Relaxed surfaces of Li6Pt2Cu (R-3m)

Miller indices refer to the conventional cell with roughly a = 7.4 Å, c = 7.8 Å. A slab's termination, or an adsorbate's site, needn't be the most stable one. Unless it was free, the lattice is the bulk crystal's, which may come from another functional.

A (11-20) slab (3 Cu, 18 Li and 6 Pt atoms), relaxed in r2SCAN with the first 15 atoms held:
27
Lattice="4.9496 0 0 -0.9168 6.6045 0 0 0 24.003" pbc="T T F"
Li 1.057 2.427 5.805
Li 2.976 4.177 5.805
Li 0 0 5.926
Cu 2.475 0 7.077
Pt 3.789 2.131 7.167
Pt 0.244 4.473 7.167
Li 1.335 2.186 8.266
Li 2.698 4.419 8.266
Li 0 0 8.369
Li 3.157 1.095 9.539
Li -0.458 3.302 9.518
Li 0.876 5.51 9.539
Pt 0.703 1.151 10.751
Cu 2.016 3.302 10.751
Pt 3.33 5.453 10.751
Li 3.142 1.097 11.964
Li -0.458 3.302 12.008
Li 0.891 5.507 11.964
Li 0 0 13.125
Li 1.335 2.186 13.253
Li 2.698 4.419 13.253
Pt 3.79 2.13 14.342
Pt 0.243 4.475 14.342
Cu 2.475 0 14.418
Li 0 0 15.572
Li 1.041 2.438 15.719
Li 2.992 4.166 15.719

A (11-20) slab with H added as an adsorbate (6 Cu, 1 H, 36 Li and 12 Pt atoms), relaxed in r2SCAN with the first 30 atoms held:
55
Lattice="4.0329 6.6045 0 -5.8664 6.6045 0 0 0 24.003" pbc="T T F"
Li 1.057 2.427 5.805
Li -1.974 4.177 5.805
Li 0.14 9.032 5.805
Li -2.891 10.782 5.805
Li 0 0 5.926
Li -0.917 6.605 5.926
Cu -3.392 6.605 7.077
Cu 1.558 6.605 7.077
Pt -1.16 2.131 7.167
Pt 0.244 4.473 7.167
Pt -2.077 8.736 7.167
Pt -0.673 11.078 7.167
Li 1.335 2.186 8.266
Li -2.252 4.419 8.266
Li 2.698 4.419 8.266
Li 0.418 8.79 8.266
Li 0 0 8.369
Li -0.917 6.605 8.369
Li -0.458 3.302 9.518
Li -4.074 5.51 9.539
Li 0.876 5.51 9.539
Li -2.709 7.699 9.539
Li 2.24 7.699 9.539
Li -1.375 9.907 9.518
Pt 0.703 1.151 10.751
Cu -2.933 3.302 10.751
Cu 2.016 3.302 10.751
Pt -1.62 5.453 10.751
Pt 3.33 5.453 10.751
Pt -0.214 7.756 10.751
Li 0.9 5.485 11.96
Li -2.743 7.658 11.956
Li 2.264 7.677 11.975
Li -1.43 9.89 11.973
Li -0.722 3.457 12.138
Li -3.884 5.33 12.11
Li 1.285 2.276 13.056
Li -0.942 6.532 13.121
Li -5.801 6.59 13.144
Li 0.429 8.829 13.175
Li -3.156 11.037 13.231
Li -2.266 4.39 14.179
Pt -2.043 8.727 14.242
Pt -1.087 2.099 14.425
Pt 0.352 4.415 14.446
Cu 1.514 6.635 14.386
Cu -3.431 6.658 14.449
Pt -0.85 11.081 14.519
Li -4.373 8.721 15.462
H -4.303 5.674 15.578
Li -0.945 6.54 15.609
Li 3.829 6.683 15.698
Li 0.409 9.064 15.67
Li -3.173 10.888 15.72
Li -0.729 3.479 16.536

A (11-20) slab with H added as an adsorbate (6 Cu, 1 H, 36 Li and 12 Pt atoms), relaxed in r2SCAN with the first 30 atoms held:
55
Lattice="4.0329 6.6045 0 -5.8664 6.6045 0 0 0 24.003" pbc="T T F"
Li 1.057 2.427 5.805
Li -1.974 4.177 5.805
Li 0.14 9.032 5.805
Li -2.891 10.782 5.805
Li 0 0 5.926
Li -0.917 6.605 5.926
Cu -3.392 6.605 7.077
Cu 1.558 6.605 7.077
Pt -1.16 2.131 7.167
Pt 0.244 4.473 7.167
Pt -2.077 8.736 7.167
Pt -0.673 11.078 7.167
Li 1.335 2.186 8.266
Li -2.252 4.419 8.266
Li 2.698 4.419 8.266
Li 0.418 8.79 8.266
Li 0 0 8.369
Li -0.917 6.605 8.369
Li -0.458 3.302 9.518
Li -4.074 5.51 9.539
Li 0.876 5.51 9.539
Li -2.709 7.699 9.539
Li 2.24 7.699 9.539
Li -1.375 9.907 9.518
Pt 0.703 1.151 10.751
Cu -2.933 3.302 10.751
Cu 2.016 3.302 10.751
Pt -1.62 5.453 10.751
Pt 3.33 5.453 10.751
Pt -0.214 7.756 10.751
Li -0.39 3.293 11.992
Li -4.105 5.515 11.956
Li 0.898 5.561 11.961
Li -2.755 7.73 11.988
Li 2.033 7.882 12.074
Li -1.117 9.692 12.215
Li 3.958 6.64 13.07
Li -0.895 6.754 13.15
Li -3.097 10.95 13.081
Li -2.253 4.393 13.152
Li 1.329 2.177 13.344
Li 0.401 8.848 14.194
Pt 0.182 4.568 14.293
Pt -1.031 2.14 14.359
Cu -3.285 6.579 14.382
Cu 1.673 6.606 14.379
Pt -0.699 11.161 14.389
Pt -2.267 8.839 14.645
Li 2.578 4.543 15.514
Li -5.628 6.663 15.549
Li -2.176 4.14 15.631
Li -0.785 6.717 15.666
Li 1.044 2.614 15.868
H -2.878 9.321 16.209
Li -1.034 9.867 16.55

A (11-20) slab with H added as an adsorbate (6 Cu, 1 H, 36 Li and 12 Pt atoms), relaxed in r2SCAN with the first 30 atoms held:
55
Lattice="4.0329 6.6045 0 -5.8664 6.6045 0 0 0 24.003" pbc="T T F"
Li 1.057 2.427 5.805
Li -1.974 4.177 5.805
Li 0.14 9.032 5.805
Li -2.891 10.782 5.805
Li 0 0 5.926
Li -0.917 6.605 5.926
Cu -3.392 6.605 7.077
Cu 1.558 6.605 7.077
Pt -1.16 2.131 7.167
Pt 0.244 4.473 7.167
Pt -2.077 8.736 7.167
Pt -0.673 11.078 7.167
Li 1.335 2.186 8.266
Li -2.252 4.419 8.266
Li 2.698 4.419 8.266
Li 0.418 8.79 8.266
Li 0 0 8.369
Li -0.917 6.605 8.369
Li -0.458 3.302 9.518
Li -4.074 5.51 9.539
Li 0.876 5.51 9.539
Li -2.709 7.699 9.539
Li 2.24 7.699 9.539
Li -1.375 9.907 9.518
Pt 0.703 1.151 10.751
Cu -2.933 3.302 10.751
Cu 2.016 3.302 10.751
Pt -1.62 5.453 10.751
Pt 3.33 5.453 10.751
Pt -0.214 7.756 10.751
Li -4.065 5.464 11.943
Li -0.475 3.262 11.983
Li 1.025 5.375 12.04
Li -2.701 7.681 12
Li 2.214 7.668 11.951
Li -1.639 9.985 12.162
Li -0.867 6.616 13.137
Li 0.382 8.882 13.105
Li -1.835 13.17 13.108
Li -2.218 4.451 13.167
Li -4.468 8.824 13.216
Li -3.155 10.966 14.039
Pt -1.145 2.109 14.305
Pt 0.103 4.497 14.331
Cu 1.501 6.606 14.329
Cu -3.416 6.634 14.406
Pt -0.561 11.059 14.382
Pt -1.973 8.656 14.578
Li -2.226 4.235 15.586
Li 3.908 6.583 15.588
Li 0.53 8.642 15.555
Li 1.245 2.592 15.702
Li -0.926 6.524 15.709
H -1.303 8.349 16.188
Li -1.62 10.203 16.507

A (11-20) slab (6 Cu, 36 Li and 12 Pt atoms), relaxed in r2SCAN with the first 30 atoms held:
54
Lattice="4.0329 6.6045 0 -5.8664 6.6045 0 0 0 24.003" pbc="T T F"
Li 1.057 2.427 5.805
Li -1.974 4.177 5.805
Li 0.14 9.032 5.805
Li -2.891 10.782 5.805
Li 0 0 5.926
Li -0.917 6.605 5.926
Cu -3.392 6.605 7.077
Cu 1.558 6.605 7.077
Pt -1.16 2.131 7.167
Pt 0.244 4.473 7.167
Pt -2.077 8.736 7.167
Pt -0.673 11.078 7.167
Li 1.335 2.186 8.266
Li -2.252 4.419 8.266
Li 2.698 4.419 8.266
Li 0.418 8.79 8.266
Li 0 0 8.369
Li -0.917 6.605 8.369
Li -0.458 3.302 9.518
Li -4.074 5.51 9.539
Li 0.876 5.51 9.539
Li -2.709 7.699 9.539
Li 2.24 7.699 9.539
Li -1.375 9.907 9.518
Pt 0.703 1.151 10.751
Cu -2.933 3.302 10.751
Cu 2.016 3.302 10.751
Pt -1.62 5.453 10.751
Pt 3.33 5.453 10.751
Pt -0.214 7.756 10.751
Li 0.902 5.481 11.957
Li -2.73 7.669 11.959
Li 2.253 7.678 11.969
Li -1.419 9.898 11.994
Li -0.705 3.443 12.128
Li -3.895 5.356 12.07
Li 1.283 2.259 13.07
Li -0.935 6.525 13.124
Li -5.814 6.592 13.11
Li 2.705 4.435 13.229
Li 0.428 8.809 13.185
Li -2.261 4.371 14.123
Pt -2.043 8.689 14.307
Pt -1.098 2.083 14.415
Pt 0.362 4.392 14.445
Cu -3.476 6.607 14.362
Cu 1.504 6.624 14.394
Pt -0.831 11.102 14.358
Li -4.383 8.666 15.474
Li -1 6.518 15.62
Li 3.875 6.619 15.633
Li 0.35 9.127 15.667
Li -3.115 10.821 15.689
Li -0.754 3.459 16.512

A (11-20) slab with CO added as an adsorbate (1 C, 6 Cu, 36 Li, 1 O and 12 Pt atoms), relaxed in r2SCAN with the first 30 atoms held:
56
Lattice="4.0329 6.6045 0 -5.8664 6.6045 0 0 0 24.003" pbc="T T F"
Li 1.057 2.427 5.805
Li -1.974 4.177 5.805
Li 0.14 9.032 5.805
Li -2.891 10.782 5.805
Li 0 0 5.926
Li -0.917 6.605 5.926
Cu -3.392 6.605 7.077
Cu 1.558 6.605 7.077
Pt -1.16 2.131 7.167
Pt 0.244 4.473 7.167
Pt -2.077 8.736 7.167
Pt -0.673 11.078 7.167
Li 1.335 2.186 8.266
Li -2.252 4.419 8.266
Li 2.698 4.419 8.266
Li 0.418 8.79 8.266
Li 0 0 8.369
Li -0.917 6.605 8.369
Li -0.458 3.302 9.518
Li -4.074 5.51 9.539
Li 0.876 5.51 9.539
Li -2.709 7.699 9.539
Li 2.24 7.699 9.539
Li -1.375 9.907 9.518
Pt 0.703 1.151 10.751
Cu -2.933 3.302 10.751
Cu 2.016 3.302 10.751
Pt -1.62 5.453 10.751
Pt 3.33 5.453 10.751
Pt -0.214 7.756 10.751
Li -4.047 5.539 11.926
Li -2.726 7.723 11.948
Li -0.484 3.343 11.977
Li 0.905 5.494 11.967
Li 2.151 7.759 11.964
Li -1.25 9.85 12.051
Li -0.915 6.604 13.12
Li 3.968 6.617 13.053
Li 1.263 2.191 13.188
Li -3.153 10.915 13.178
Li -2.248 4.44 13.267
Li 0.466 8.737 13.61
Cu -3.463 6.653 14.309
Pt -1.055 2.09 14.375
Pt 0.205 4.466 14.355
Cu 1.677 6.486 14.38
Pt -0.684 11.146 14.418
Pt -2.156 8.69 14.554
Li -0.975 6.527 15.635
Li -5.73 6.646 15.559
C -0.712 9.539 15.574
Li 1.147 2.403 15.705
Li 2.682 4.439 15.667
Li -2.517 3.948 15.787
Li 1.539 7.994 16.402
O 0.1 9.197 16.476

A (11-20) slab with CO added as an adsorbate (1 C, 6 Cu, 36 Li, 1 O and 12 Pt atoms), relaxed in r2SCAN with the first 30 atoms held:
56
Lattice="4.0329 6.6045 0 -5.8664 6.6045 0 0 0 24.003" pbc="T T F"
Li 1.057 2.427 5.805
Li -1.974 4.177 5.805
Li 0.14 9.032 5.805
Li -2.891 10.782 5.805
Li 0 0 5.926
Li -0.917 6.605 5.926
Cu -3.392 6.605 7.077
Cu 1.558 6.605 7.077
Pt -1.16 2.131 7.167
Pt 0.244 4.473 7.167
Pt -2.077 8.736 7.167
Pt -0.673 11.078 7.167
Li 1.335 2.186 8.266
Li -2.252 4.419 8.266
Li 2.698 4.419 8.266
Li 0.418 8.79 8.266
Li 0 0 8.369
Li -0.917 6.605 8.369
Li -0.458 3.302 9.518
Li -4.074 5.51 9.539
Li 0.876 5.51 9.539
Li -2.709 7.699 9.539
Li 2.24 7.699 9.539
Li -1.375 9.907 9.518
Pt 0.703 1.151 10.751
Cu -2.933 3.302 10.751
Cu 2.016 3.302 10.751
Pt -1.62 5.453 10.751
Pt 3.33 5.453 10.751
Pt -0.214 7.756 10.751
Li 2.297 7.714 11.946
Li -0.347 3.291 11.988
Li -4.067 5.549 11.952
Li 0.885 5.577 11.964
Li -2.779 7.802 12.007
Li -1.313 9.938 11.966
Li -2.264 4.336 13.07
Li -0.972 6.59 13.18
Li 0.433 8.734 13.173
Li -3.208 10.928 13.154
Li -1.883 13.108 13.227
Li 1.238 2.187 13.597
Pt -1.27 2.184 14.343
Pt -0.66 10.955 14.301
Pt 0.144 4.524 14.359
Cu 1.595 6.578 14.428
Cu -3.417 6.45 14.452
Pt -2.05 8.783 14.599
Li -2.298 4.371 15.493
C -3.45 7.982 15.622
Li -3.2 10.946 15.631
Li -0.75 6.504 15.748
Li 0.443 8.861 15.666
Li -5.596 6.853 15.787
Li 0.201 2.915 16.339
O -4.284 8.208 16.534

A (11-20) slab with H added as an adsorbate (6 Cu, 1 H, 36 Li and 12 Pt atoms), relaxed in r2SCAN with the first 30 atoms held:
55
Lattice="4.0329 6.6045 0 -5.8664 6.6045 0 0 0 24.003" pbc="T T F"
Li 1.057 2.427 5.805
Li -1.974 4.177 5.805
Li 0.14 9.032 5.805
Li -2.891 10.782 5.805
Li 0 0 5.926
Li -0.917 6.605 5.926
Cu -3.392 6.605 7.077
Cu 1.558 6.605 7.077
Pt -1.16 2.131 7.167
Pt 0.244 4.473 7.167
Pt -2.077 8.736 7.167
Pt -0.673 11.078 7.167
Li 1.335 2.186 8.266
Li -2.252 4.419 8.266
Li 2.698 4.419 8.266
Li 0.418 8.79 8.266
Li 0 0 8.369
Li -0.917 6.605 8.369
Li -0.458 3.302 9.518
Li -4.074 5.51 9.539
Li 0.876 5.51 9.539
Li -2.709 7.699 9.539
Li 2.24 7.699 9.539
Li -1.375 9.907 9.518
Pt 0.703 1.151 10.751
Cu -2.933 3.302 10.751
Cu 2.016 3.302 10.751
Pt -1.62 5.453 10.751
Pt 3.33 5.453 10.751
Pt -0.214 7.756 10.751
Li 0.899 5.548 11.929
Li -4.029 5.497 11.972
Li -2.881 7.825 12.042
Li 2.088 7.816 12.029
Li -1.215 9.793 12.048
Li -0.307 3.251 12.054
Li -0.915 6.69 13.042
Li -0.017 0.075 13.072
Li -3.155 10.956 13.097
Li -2.207 4.407 13.426
Li 0.441 8.843 13.838
Li -4.481 8.834 13.937
Pt -1.076 2.151 14.346
Pt 0.269 4.546 14.283
Pt -2.012 8.741 14.314
Pt -0.843 11.179 14.297
Cu -3.305 6.559 14.387
Cu 1.684 6.571 14.47
Li -0.889 6.616 15.53
Li -5.682 6.749 15.602
Li -3.241 10.771 15.623
Li -3.309 4.33 16.202
Li -0.613 3.589 16.439
Li 1.594 8.298 16.457
H -2.218 3.306 17.265

A (11-20) slab with H added as an adsorbate (6 Cu, 1 H, 36 Li and 12 Pt atoms), relaxed in r2SCAN with the first 30 atoms held:
55
Lattice="4.0329 6.6045 0 -5.8664 6.6045 0 0 0 24.003" pbc="T T F"
Li 1.057 2.427 5.805
Li -1.974 4.177 5.805
Li 0.14 9.032 5.805
Li -2.891 10.782 5.805
Li 0 0 5.926
Li -0.917 6.605 5.926
Cu -3.392 6.605 7.077
Cu 1.558 6.605 7.077
Pt -1.16 2.131 7.167
Pt 0.244 4.473 7.167
Pt -2.077 8.736 7.167
Pt -0.673 11.078 7.167
Li 1.335 2.186 8.266
Li -2.252 4.419 8.266
Li 2.698 4.419 8.266
Li 0.418 8.79 8.266
Li 0 0 8.369
Li -0.917 6.605 8.369
Li -0.458 3.302 9.518
Li -4.074 5.51 9.539
Li 0.876 5.51 9.539
Li -2.709 7.699 9.539
Li 2.24 7.699 9.539
Li -1.375 9.907 9.518
Pt 0.703 1.151 10.751
Cu -2.933 3.302 10.751
Cu 2.016 3.302 10.751
Pt -1.62 5.453 10.751
Pt 3.33 5.453 10.751
Pt -0.214 7.756 10.751
Li -4.049 5.55 11.941
Li 0.862 5.522 11.966
Li 2.084 7.811 12.049
Li -1.166 9.797 12.043
Li -2.954 7.915 12.139
Li -0.18 3.137 12.172
Li 0.008 0.107 13.111
Li -2.193 4.358 13.138
Li -0.949 6.712 13.074
Li -3.161 10.931 13.095
Li 0.457 8.793 13.911
Li -4.478 8.857 14.235
Pt -0.765 11.146 14.182
Pt 0.164 4.574 14.383
Cu -3.302 6.519 14.42
Cu 1.707 6.532 14.412
Pt -1.992 8.816 14.497
Pt -1.123 2.17 14.569
H -2.645 7.638 15.542
Li -2.737 4.15 15.644
Li -0.875 6.605 15.634
Li -5.591 6.686 15.639
Li -3.148 10.936 15.61
Li -0.041 3.365 16.559
Li 1.744 7.819 16.552

A (11-20) slab with H added as an adsorbate (6 Cu, 1 H, 36 Li and 12 Pt atoms), relaxed in r2SCAN with the first 30 atoms held:
55
Lattice="4.0329 6.6045 0 -5.8664 6.6045 0 0 0 24.003" pbc="T T F"
Li 1.057 2.427 5.805
Li -1.974 4.177 5.805
Li 0.14 9.032 5.805
Li -2.891 10.782 5.805
Li 0 0 5.926
Li -0.917 6.605 5.926
Cu -3.392 6.605 7.077
Cu 1.558 6.605 7.077
Pt -1.16 2.131 7.167
Pt 0.244 4.473 7.167
Pt -2.077 8.736 7.167
Pt -0.673 11.078 7.167
Li 1.335 2.186 8.266
Li -2.252 4.419 8.266
Li 2.698 4.419 8.266
Li 0.418 8.79 8.266
Li 0 0 8.369
Li -0.917 6.605 8.369
Li -0.458 3.302 9.518
Li -4.074 5.51 9.539
Li 0.876 5.51 9.539
Li -2.709 7.699 9.539
Li 2.24 7.699 9.539
Li -1.375 9.907 9.518
Pt 0.703 1.151 10.751
Cu -2.933 3.302 10.751
Cu 2.016 3.302 10.751
Pt -1.62 5.453 10.751
Pt 3.33 5.453 10.751
Pt -0.214 7.756 10.751
Li -4.09 5.53 11.932
Li 0.906 5.52 11.97
Li -2.868 7.843 12.015
Li -0.26 3.205 12.095
Li 1.99 7.886 12.147
Li -1.065 9.721 12.194
Li -0.025 0.099 13.111
Li -2.225 4.349 13.147
Li -0.893 6.72 13.076
Li -3.087 10.938 13.093
Li 1.357 2.27 13.942
Cu -3.274 6.564 14.183
Li 0.421 8.819 14.258
Pt 0.177 4.57 14.375
Pt -2.072 8.707 14.438
Pt -0.707 11.2 14.386
Cu 1.713 6.532 14.451
Pt -1.106 2.176 14.586
H -1.311 9.943 15.477
Li -0.914 6.617 15.614
Li -3.139 10.935 15.609
Li -2.532 4.263 15.676
Li -5.407 6.795 15.653
Li 0.104 3.291 16.518
Li 1.864 7.768 16.623

A (11-20) slab (6 Cu, 36 Li and 12 Pt atoms), relaxed in r2SCAN with the first 30 atoms held:
54
Lattice="4.0329 6.6045 0 -5.8664 6.6045 0 0 0 24.003" pbc="T T F"
Li 1.057 2.427 5.805
Li -1.974 4.177 5.805
Li 0.14 9.032 5.805
Li -2.891 10.782 5.805
Li 0 0 5.926
Li -0.917 6.605 5.926
Cu -3.392 6.605 7.077
Cu 1.558 6.605 7.077
Pt -1.16 2.131 7.167
Pt 0.244 4.473 7.167
Pt -2.077 8.736 7.167
Pt -0.673 11.078 7.167
Li 1.335 2.186 8.266
Li -2.252 4.419 8.266
Li 2.698 4.419 8.266
Li 0.418 8.79 8.266
Li 0 0 8.369
Li -0.917 6.605 8.369
Li -0.458 3.302 9.518
Li -4.074 5.51 9.539
Li 0.876 5.51 9.539
Li -2.709 7.699 9.539
Li 2.24 7.699 9.539
Li -1.375 9.907 9.518
Pt 0.703 1.151 10.751
Cu -2.933 3.302 10.751
Cu 2.016 3.302 10.751
Pt -1.62 5.453 10.751
Pt 3.33 5.453 10.751
Pt -0.214 7.756 10.751
Li -4.076 5.535 11.952
Li 0.886 5.527 11.961
Li -0.213 3.171 12.131
Li -2.902 7.869 12.062
Li 2.037 7.856 12.096
Li -1.133 9.771 12.098
Li -0.017 0.102 13.112
Li -2.193 4.361 13.144
Li -0.91 6.717 13.064
Li -3.139 10.941 13.089
Li 1.375 2.264 14.083
Li 0.444 8.816 14.073
Cu -3.25 6.558 14.323
Pt -2.024 8.771 14.335
Pt -0.76 11.178 14.279
Pt 0.186 4.577 14.371
Cu 1.72 6.538 14.44
Pt -1.115 2.186 14.58
Li -0.892 6.655 15.602
Li -3.108 10.884 15.599
Li -2.638 4.236 15.661
Li -5.508 6.74 15.652
Li 0.037 3.343 16.533
Li 1.792 7.831 16.59
